Relaxed point defects in MoSi2 (Pnma)

Each is one defect in a periodic cell, named by the atoms that it adds and removes. Nearby atoms may have rearranged, and its site needn't be the most stable one. Unless it was free, the lattice is the bulk crystal's, which may come from another functional.

One interstitial H atom (HMo16Si32), relaxed in r2SCAN with the lattice free:
49
Lattice="6.07 6.6662 -0.0053 -6.07 6.6662 0.0053 6.0629 0 8.3774" pbc="T T T"
Si -2.21 4.163 0.338
Si 3.872 4.163 0.316
Si -2.191 7.49 0.332
Si 3.879 7.503 0.327
Si 5.682 5.827 1.017
Si -0.388 9.166 1.022
Si -0.39 2.476 1.053
Si -0.39 5.851 1.053
Mo 1.546 0.823 1.462
Mo 1.542 4.163 1.452
Mo 1.546 7.503 1.462
Mo 1.544 10.83 1.455
Mo 4.575 4.163 2.744
Mo -1.487 4.163 2.753
Mo -1.493 7.499 2.756
Mo 4.577 7.494 2.75
Si 2.647 2.496 3.186
Si 2.647 5.831 3.186
Si 2.649 9.166 3.177
Si 2.649 12.493 3.177
Si 0.839 4.163 3.884
Si 0.837 7.5 3.876
Si 6.907 7.493 3.871
Si 0.826 10.83 3.858
Si 5.266 2.5 4.516
Si -0.791 5.838 4.519
Si 5.266 5.827 4.516
Si 5.279 9.155 4.513
Si 3.458 0.83 5.21
Si 3.452 4.163 5.211
Si 3.458 7.496 5.21
Si 3.507 10.83 5.181
Mo 1.528 5.835 5.649
Mo 7.605 5.826 5.649
Mo 7.598 9.158 5.644
Mo 1.535 9.166 5.655
H 7.743 4.163 6.43
Mo 4.562 2.498 6.941
Mo 4.562 5.829 6.941
Mo 4.557 9.161 6.935
Mo 4.557 12.498 6.935
Si 0.417 7.49 7.382
Si 6.487 7.502 7.377
Si 6.488 10.83 7.367
Si 6.381 4.163 7.518
Si 2.229 5.831 8.07
Si 8.309 5.854 8.086
Si 2.239 9.138 8.091
Si 8.298 9.162 8.065
